Relaxed structures: F-43m SiC(110) on F-43m ScPdSb(110)

2 cells of SiC(110) on 1 of ScPdSb(110), with [001] along [1-10]; the film is strained by +2.9% and +2.9% in the plane and −0.7% along its normal. The learned potential PET-MAD placed the film on the substrate, for up to three pairs of terminations. DFT then relaxed up to 6 Å on each side of the interface, with the rest of the substrate held and the rest of the film rigid, and the same atoms of each slab alone.

The strained slab of F-43m SiC(110) alone (24 C and 24 Si atoms), relaxed in r2SCAN+rVV10:
48
Lattice="4.4745 0 0 0 6.3279 0 0 0 30.24" pbc="T T F"
C 0.743 2.964 6.778
C 0.743 6.128 6.778
Si 1.568 1.382 6.971
Si 1.568 4.546 6.971
C 2.943 1.382 8.217
Si 4.016 2.964 8.189
C 2.942 4.546 8.218
Si 4.016 6.128 8.189
Si 1.764 1.383 9.783
C 0.656 2.964 9.774
Si 1.764 4.546 9.783
C 0.656 6.128 9.774
C 2.907 1.383 11.299
Si 4.015 2.965 11.297
C 2.906 4.547 11.299
Si 4.015 6.129 11.297
Si 1.773 1.384 12.83
C 0.666 2.966 12.829
Si 1.773 4.548 12.83
C 0.666 6.13 12.829
C 2.903 1.384 14.357
Si 4.01 2.966 14.357
C 2.903 4.548 14.357
Si 4.01 6.13 14.357
Si 1.773 1.384 15.884
C 0.666 2.966 15.884
Si 1.773 4.548 15.884
C 0.666 6.13 15.884
C 2.903 1.384 17.411
Si 4.01 2.966 17.412
C 2.903 4.548 17.411
Si 4.01 6.13 17.412
Si 1.776 1.384 18.937
C 0.671 2.966 18.937
Si 1.776 4.548 18.937
C 0.671 6.13 18.937
Si 4.008 2.965 20.441
Si 4.008 6.129 20.441
C 2.899 1.384 20.464
C 2.899 4.548 20.464
Si 1.775 1.381 22.038
C 0.703 2.963 22.017
Si 1.775 4.545 22.038
C 0.703 6.127 22.017
Si 3.785 2.965 23.242
Si 3.785 6.128 23.242
C 2.982 1.381 23.447
C 2.982 4.545 23.447
